Relaxed surfaces of CuRu15Ti16 (Fm-3m)

Miller indices refer to the conventional cell with roughly a = 12.3 Å. A slab's termination, or an adsorbate's site, needn't be the most stable one. Unless it was free, the lattice is the bulk crystal's, which may come from another functional.

A (110) slab (3 Cu, 45 Ru and 48 Ti atoms), relaxed in r2SCAN with the first 32 atoms held:
96
Lattice="8.6723 0 0 0 12.2645 0 0 0 25.5453" pbc="T T F"
Ru 2.163 0 11.696
Ru 6.509 0 11.696
Ti 0 1.533 11.691
Ti 4.336 1.533 11.691
Ru 2.168 3.066 11.691
Ru 6.504 3.066 11.691
Ti 0 4.599 11.691
Ti 4.336 4.599 11.691
Ru 2.173 6.132 11.686
Ru 6.499 6.132 11.686
Ti 0 7.665 11.691
Ti 4.336 7.665 11.691
Ru 2.168 9.198 11.691
Ru 6.504 9.198 11.691
Ti 0 10.732 11.691
Ti 4.336 10.731 11.691
Cu 0 0 13.859
Ru 4.336 0 13.859
Ti 2.168 1.533 13.859
Ti 6.504 1.533 13.859
Ru 0 3.059 13.859
Ru 4.336 3.066 13.859
Ti 2.168 4.599 13.859
Ti 6.504 4.599 13.859
Ru 0 6.132 13.859
Ru 4.336 6.132 13.859
Ti 2.168 7.665 13.859
Ti 6.504 7.665 13.859
Ru 0 9.205 13.859
Ru 4.336 9.198 13.859
Ti 2.168 10.732 13.859
Ti 6.504 10.732 13.859
Ti 0 1.53 7.331
Ti 4.336 1.527 7.337
Ti 4.336 4.545 7.29
Ti 4.336 7.72 7.29
Ti 0 10.734 7.331
Ti 4.336 10.738 7.337
Ti 0 4.592 7.363
Ti 0 7.672 7.363
Ru 2.155 0 7.495
Ru 6.517 0 7.495
Ru 2.185 3.06 7.495
Ru 6.487 3.06 7.495
Ru 2.196 6.132 7.525
Ru 6.476 6.132 7.525
Ru 2.185 9.204 7.495
Ru 6.487 9.204 7.495
Ru 0 0 9.536
Ru 4.336 0 9.535
Ti 2.167 1.535 9.487
Ti 6.506 1.535 9.487
Ru 0 3.071 9.525
Ru 4.336 3.082 9.529
Ti 2.169 4.604 9.487
Ti 6.503 4.604 9.487
Ru 0 6.132 9.544
Cu 4.336 6.132 9.54
Ti 2.169 7.661 9.487
Ti 6.503 7.661 9.487
Ru 0 9.193 9.525
Ru 4.336 9.182 9.529
Ti 2.167 10.73 9.487
Ti 6.506 10.73 9.487
Ru 2.17 0 16.01
Ru 6.502 0 16.01
Ru 2.165 3.067 16.02
Ru 6.507 3.067 16.02
Ti 0 4.601 16.041
Ru 2.196 6.132 16.042
Ru 6.476 6.132 16.042
Ti 0 7.663 16.041
Ru 2.165 9.197 16.02
Ru 6.507 9.197 16.02
Ti 0 1.525 16.062
Ti 4.336 1.532 16.061
Ti 4.336 4.578 16.052
Ti 4.336 7.687 16.052
Ti 0 10.739 16.062
Ti 4.336 10.732 16.061
Ru 0 0 18.044
Ru 4.336 0 18.047
Ru 0 3.051 18.046
Ru 0 6.132 18.048
Ru 0 9.214 18.046
Ru 4.336 3.112 18.06
Cu 4.336 6.132 18.063
Ru 4.336 9.153 18.06
Ti 2.176 1.537 18.215
Ti 6.496 1.537 18.215
Ti 2.1 4.573 18.212
Ti 6.572 4.573 18.212
Ti 2.1 7.691 18.212
Ti 6.572 7.691 18.212
Ti 2.176 10.728 18.215
Ti 6.496 10.728 18.215

A (111) slab (2 Cu, 30 Ru and 32 Ti atoms), relaxed in r2SCAN with the first 24 atoms held:
64
Lattice="8.6723 0 0 -4.3362 7.5104 0 0 0 27.9769" pbc="T T F"
Ti 2.168 1.252 11.776
Ti 6.504 1.252 11.776
Ti 0 5.007 11.776
Ti 4.336 5.007 11.776
Ru 0 0 12.661
Ru -2.163 3.758 12.665
Ru 2.163 3.758 12.665
Ru 0 7.505 12.665
Ti 0 2.504 13.546
Ti 4.336 2.503 13.546
Ti -2.168 6.259 13.546
Ti 2.168 6.259 13.546
Ru 2.168 1.252 14.431
Ru 6.504 1.252 14.431
Cu 0 5.007 14.431
Ru 4.336 5.007 14.431
Ti 0 0 15.316
Ti 4.336 0 15.316
Ti -2.168 3.755 15.316
Ti 2.168 3.755 15.316
Ru 0 2.509 16.197
Ru 4.336 2.503 16.201
Ru -2.163 6.256 16.197
Ru 2.163 6.256 16.197
Cu 0 0 7.623
Ru 4.336 0.037 7.606
Ru 2.2 3.737 7.606
Ru 6.472 3.737 7.606
Ti 4.336 2.503 8.245
Ti 0 2.553 8.293
Ti -2.125 6.234 8.293
Ti 2.125 6.234 8.293
Ru 2.13 1.23 9.129
Ru 6.543 1.23 9.129
Ru 0 5.007 9.144
Ru 4.336 5.051 9.129
Ti 0 0 9.992
Ti 4.336 0.025 9.963
Ti 2.19 3.743 9.963
Ti 6.482 3.743 9.963
Ru 0 2.508 10.891
Ru 4.336 2.503 10.888
Ru -2.164 6.256 10.891
Ru 2.164 6.256 10.891
Ti 2.167 1.251 17.097
Ti 6.505 1.251 17.097
Ti 0 5.007 17.101
Ti 4.336 5.008 17.097
Ru 0 0 17.979
Ru 4.336 0.002 17.984
Ru 2.17 3.754 17.984
Ru 6.503 3.754 17.984
Ti 0 2.506 18.931
Ti 4.336 2.503 18.918
Ti -2.166 6.258 18.931
Ti 2.166 6.258 18.931
Ru 2.167 1.251 19.645
Ru 6.505 1.251 19.645
Ru 0 5.007 19.644
Ru 4.336 5.008 19.645
Ti 0 0 20.48
Ti -2.167 3.756 20.481
Ti 2.167 3.756 20.481
Ti 0 7.509 20.481

A (331) slab (4 Cu, 60 Ru and 64 Ti atoms), relaxed in r2SCAN with the first 56 atoms held:
128
Lattice="8.6723 0 0 4.3362 18.9009 0 0 0 27.0099" pbc="T T F"
Ti 2.168 2.487 11.219
Ti 6.504 2.487 11.219
Ti 4.336 11.937 11.219
Ti 8.672 11.937 11.219
Ru 4.336 0.995 11.571
Ru 8.672 0.995 11.571
Ru 6.504 10.445 11.571
Ru 10.84 10.445 11.571
Ti 4.336 8.953 11.922
Ti 8.672 8.953 11.922
Ti 6.504 18.403 11.922
Ti 10.841 18.403 11.922
Ru 2.173 7.46 12.269
Ru 6.499 7.46 12.269
Ru 4.336 16.911 12.274
Ru 8.672 16.905 12.276
Ti 4.336 5.969 12.625
Ti 8.672 5.969 12.626
Ti 6.504 15.419 12.626
Ti 10.84 15.419 12.626
Ru 2.168 4.477 12.977
Ru 6.504 4.477 12.977
Ru 4.336 13.927 12.977
Cu 8.672 13.927 12.977
Ti 4.336 2.984 13.329
Ti 8.672 2.984 13.329
Ti 6.504 12.435 13.329
Ti 10.84 12.435 13.329
Ru 2.163 1.493 13.686
Ru 6.509 1.493 13.686
Ru 4.336 10.943 13.681
Ru 8.672 10.949 13.679
Ti 0 0 14.033
Ti 4.336 0 14.033
Ti 2.168 9.451 14.032
Ti 6.504 9.451 14.032
Ru 4.336 7.958 14.384
Ru 8.672 7.958 14.384
Ru 6.504 17.409 14.384
Ru 10.84 17.409 14.384
Ti 2.168 6.466 14.736
Ti 6.504 6.466 14.736
Ti 4.336 15.917 14.736
Ti 8.672 15.916 14.736
Ru 4.336 4.974 15.088
Ru 8.672 4.967 15.089
Ru 6.509 14.423 15.083
Ru 10.835 14.423 15.083
Ti 2.168 3.482 15.439
Ti 6.504 3.482 15.439
Ti 4.336 12.932 15.439
Ti 8.672 12.932 15.439
Ru 4.336 1.99 15.791
Cu 8.672 1.99 15.791
Ru 6.504 11.44 15.791
Ru 10.84 11.44 15.791
Cu 4.336 18.671 7.6
Ru 4.336 0.014 7.673
Ti 6.571 17.3 7.797
Ti 10.774 17.3 7.797
Ru 4.336 15.915 8.193
Ru 8.672 15.86 8.219
Ti 6.488 14.369 8.387
Ti 10.857 14.369 8.387
Ti 8.672 5 8.574
Ru 4.336 12.927 8.923
Ru 8.672 12.924 8.919
Ru 1.969 3.476 8.979
Ru 6.704 3.476 8.979
Ti 4.336 1.977 9.141
Ti 8.672 1.963 9.112
Ti 6.494 11.4 9.112
Ti 10.85 11.4 9.112
Ru 2.146 0.441 9.468
Ru 6.526 0.441 9.468
Ru 4.336 9.908 9.614
Ru 8.672 9.955 9.616
Ti 2.09 8.465 9.788
Ti 6.583 8.465 9.788
Ti 4.336 17.861 9.822
Ti 8.672 17.91 9.81
Ru 8.672 6.893 10.226
Ru 6.511 16.384 10.179
Ru 10.833 16.384 10.179
Cu 4.336 7.028 10.302
Ti 2.2 5.44 10.468
Ti 6.472 5.44 10.468
Ti 4.336 14.883 10.498
Ti 8.672 14.885 10.491
Ru 4.336 3.998 10.879
Ru 8.672 3.987 10.941
Ru 6.505 13.419 10.896
Ru 10.84 13.419 10.896
Ti 2.167 0.53 16.175
Ti 6.505 0.53 16.175
Ti 4.336 9.924 16.19
Ti 8.672 9.917 16.2
Ru 2.166 8.52 16.442
Ru 6.506 8.52 16.442
Ru 4.336 17.938 16.478
Ru 8.672 17.937 16.485
Ti 4.336 7.012 16.888
Ti 8.672 7.024 16.891
Ti 6.524 16.437 16.874
Ti 10.821 16.437 16.874
Ru 2.156 5.496 17.036
Ru 6.516 5.496 17.036
Ru 8.672 14.933 17.122
Ru 4.336 14.967 17.191
Ti 4.336 4.028 17.521
Ti 8.672 4.1 17.563
Ti 6.441 13.447 17.606
Ti 10.903 13.447 17.606
Ru 2.138 2.488 17.714
Ru 6.534 2.488 17.714
Ru 4.336 11.884 17.729
Ru 8.672 11.988 17.773
Ti 6.531 10.473 18.103
Ti 10.813 10.473 18.103
Ti 4.336 1.02 18.236
Ti 8.672 1.007 18.337
Ru 6.446 18.415 18.465
Ru 10.898 18.415 18.465
Ti 4.336 16.982 18.855
Ti 8.672 16.942 18.976
Ru 6.726 15.408 19.111
Ru 10.618 15.408 19.111
Ti 8.672 13.913 19.467

A (311) slab (3 Cu, 45 Ru and 48 Ti atoms), relaxed in r2SCAN with the first 36 atoms held:
96
Lattice="8.6723 0 0 -4.3362 14.3814 0 0 0 25.7939" pbc="T T F"
Ti 0 5.23 11.048
Ti 4.336 5.23 11.048
Ti -2.168 12.42 11.048
Ti 2.168 12.42 11.048
Ru 0 2.615 11.51
Ru 4.336 2.615 11.51
Ru -2.168 9.805 11.51
Ru 2.168 9.805 11.51
Ti 0 0 11.972
Ti 4.336 0 11.972
Ti -2.168 7.191 11.973
Ti 2.168 7.191 11.973
Ru 2.173 4.58 12.437
Ru 6.499 4.58 12.437
Ru 0 11.77 12.428
Ru 4.336 11.767 12.435
Ti 2.168 1.961 12.897
Ti 6.504 1.961 12.897
Ti 0 9.152 12.897
Ti 4.336 9.152 12.897
Ru 0 6.537 13.359
Cu 4.336 6.537 13.359
Ru -2.168 13.728 13.359
Ru 2.168 13.728 13.359
Ti 0 3.922 13.822
Ti 4.336 3.922 13.821
Ti -2.168 11.113 13.821
Ti 2.168 11.113 13.821
Ru 0 1.304 14.29
Ru 4.336 1.307 14.284
Ru -2.173 8.494 14.282
Ru 2.173 8.494 14.282
Ti 2.168 5.883 14.746
Ti 6.504 5.883 14.746
Ti 0 13.074 14.746
Ti 4.336 13.074 14.746
Ti 2.17 4.548 7.497
Ti 6.502 4.548 7.497
Ru 0 9.093 8.04
Ru 4.336 9.063 8.029
Ru 2.159 1.954 8.059
Ru 6.513 1.954 8.059
Ti 0 6.646 8.35
Ti 4.336 6.654 8.342
Ti -2.32 13.81 8.33
Ti 2.32 13.81 8.33
Ru 0 4.071 8.7
Ru 4.336 4.061 8.704
Ru -2.128 11.258 8.932
Ru 2.128 11.258 8.932
Ti 0 1.389 9.133
Ti 4.336 1.397 9.107
Ti -2.17 8.583 9.122
Ti 2.17 8.583 9.122
Ru 2.164 5.909 9.626
Ru 6.508 5.909 9.626
Cu 0 13.163 9.67
Ru 4.336 13.168 9.664
Ti 4.336 10.51 10.031
Ti 2.173 3.246 10.111
Ti 6.5 3.246 10.111
Ti 0 10.505 10.093
Ru 2.182 0.625 10.603
Ru 6.49 0.625 10.603
Ru 0 7.847 10.614
Ru 4.336 7.84 10.616
Ru 2.167 3.266 15.182
Ru 6.505 3.266 15.182
Ru 0 10.487 15.184
Ru 4.336 10.464 15.179
Ti 2.186 0.625 15.715
Ti 6.487 0.625 15.715
Ti 0 7.876 15.681
Ti 4.336 7.865 15.681
Ru -2.206 12.354 16.13
Ru 2.206 12.354 16.13
Ru 0 5.199 16.165
Ru 4.336 5.182 16.176
Ti 0 2.545 16.647
Ti 4.336 2.524 16.678
Ti -2.167 9.754 16.679
Ti 2.167 9.754 16.679
Ru 0 14.245 16.861
Cu 4.336 14.259 16.954
Ru 2.169 7.037 17.095
Ru 6.504 7.037 17.095
Ti 2.152 4.465 17.444
Ti 6.52 4.465 17.444
Ti 0 11.722 17.44
Ti 4.336 11.657 17.426
Ru 2.134 1.983 17.745
Ru 6.538 1.983 17.745
Ru 0 9.148 17.726
Ru 4.336 9.13 17.724
Ti 4.336 6.548 18.298
Ti 0 6.567 18.301

A (210) slab (4 Cu, 60 Ru and 64 Ti atoms), relaxed in r2SCAN with the first 40 atoms held:
128
Lattice="12.2645 0 0 -6.1322 13.7121 0 0 0 25.6698" pbc="T T F"
Ti -1.533 3.428 11.464
Ti 1.533 3.428 11.464
Ti 4.599 3.428 11.464
Ti 7.665 3.428 11.464
Ti -4.599 10.284 11.464
Ti -1.533 10.284 11.464
Ti 1.533 10.284 11.464
Ti 4.599 10.284 11.464
Ru 0 1.371 12.149
Ru 3.066 1.371 12.149
Ru 6.132 1.371 12.149
Ru 9.198 1.371 12.149
Ru -3.066 8.227 12.149
Ru 3.066 8.227 12.149
Ru 6.132 8.221 12.146
Ru 0 8.233 12.152
Ti -1.533 6.17 12.835
Ti 1.533 6.17 12.835
Ti 4.599 6.17 12.835
Ti 7.665 6.17 12.835
Ti -4.599 13.027 12.835
Ti -1.533 13.026 12.835
Ti 1.533 13.026 12.835
Ti 4.599 13.027 12.835
Ru 0 4.111 13.527
Ru 3.066 4.114 13.521
Ru 6.132 4.117 13.514
Ru 9.198 4.114 13.521
Ru -3.059 10.97 13.521
Cu 0 10.97 13.521
Ru 3.059 10.97 13.521
Ru 6.132 10.97 13.521
Ti 1.533 2.057 14.206
Ti 4.599 2.057 14.206
Ti 7.665 2.057 14.206
Ti 10.732 2.057 14.206
Ti -1.533 8.913 14.206
Ti 1.533 8.913 14.206
Ti 4.599 8.913 14.206
Ti 7.665 8.913 14.206
Ti -1.534 8.69 7.465
Ti 1.534 8.69 7.465
Ti 4.598 8.689 7.489
Ti 7.667 8.689 7.489
Cu 0 0.15 8.15
Ru -3.061 6.901 8.189
Ru 0 6.904 8.175
Ru 3.061 6.901 8.189
Ru 6.132 6.878 8.229
Ru -3.16 13.639 8.252
Ru 0 13.627 8.266
Ru 3.16 13.639 8.252
Ti -1.523 4.761 8.69
Ti 1.523 4.761 8.69
Ti 4.551 4.755 8.659
Ti 7.714 4.755 8.659
Ti -4.564 11.722 8.746
Ti -1.522 11.738 8.698
Ti 1.522 11.738 8.698
Ti 4.564 11.722 8.746
Ru -3.073 9.623 9.365
Ru 0 9.621 9.359
Ru 3.073 9.623 9.365
Ru 6.132 9.631 9.367
Ru 0 2.827 9.479
Ru 3.074 2.883 9.486
Ru 6.132 2.901 9.513
Ru 9.19 2.883 9.486
Ti 4.606 0.749 10.019
Ti 7.659 0.749 10.019
Ti 1.545 0.751 10.051
Ti 10.719 0.751 10.051
Ti -1.527 7.521 10.126
Ti 1.527 7.521 10.126
Ti 4.597 7.528 10.134
Ti 7.667 7.528 10.134
Ru 0 5.481 10.796
Ru 3.075 5.485 10.801
Cu 6.132 5.466 10.758
Ru 9.189 5.485 10.801
Ru -3.068 12.33 10.792
Ru 0 12.325 10.799
Ru 3.068 12.33 10.792
Ru 6.132 12.338 10.766
Ru 0 0.028 14.897
Ru 3.06 0 14.876
Ru 9.204 0 14.876
Ru -3.069 6.871 14.876
Ru 0 6.873 14.872
Ru 3.069 6.871 14.876
Ru 6.132 6.868 14.876
Ru 0 13.705 14.865
Ti -4.6 11.66 15.541
Ti 4.6 11.66 15.541
Ti 4.596 4.739 15.639
Ti 7.669 4.739 15.639
Ti -1.538 4.773 15.622
Ti 1.538 4.773 15.622
Ti -1.532 11.669 15.551
Ti 1.532 11.669 15.551
Ru 3.019 2.612 16.196
Ru 6.132 2.602 16.179
Ru 9.246 2.612 16.196
Cu 0 2.667 16.189
Ru -3.067 9.58 16.303
Ru 0 9.578 16.302
Ru 3.067 9.58 16.303
Ru 6.132 9.575 16.304
Ti 1.568 0.633 16.99
Ti 10.697 0.633 16.99
Ti 4.596 0.712 16.978
Ti 7.669 0.712 16.978
Ti -1.533 7.458 16.973
Ti 1.533 7.458 16.973
Ti 4.603 7.465 16.963
Ti 7.661 7.465 16.963
Ru 0 5.548 17.392
Ru 3.064 5.561 17.404
Ru 6.132 5.562 17.406
Ru 9.201 5.561 17.404
Ru -3.058 12.291 17.49
Ru 0 12.288 17.486
Ru 3.058 12.291 17.49
Ru 6.132 12.297 17.492
Ti -4.597 10.497 18.2
Ti -1.528 10.487 18.201
Ti 1.528 10.487 18.201
Ti 4.597 10.497 18.2
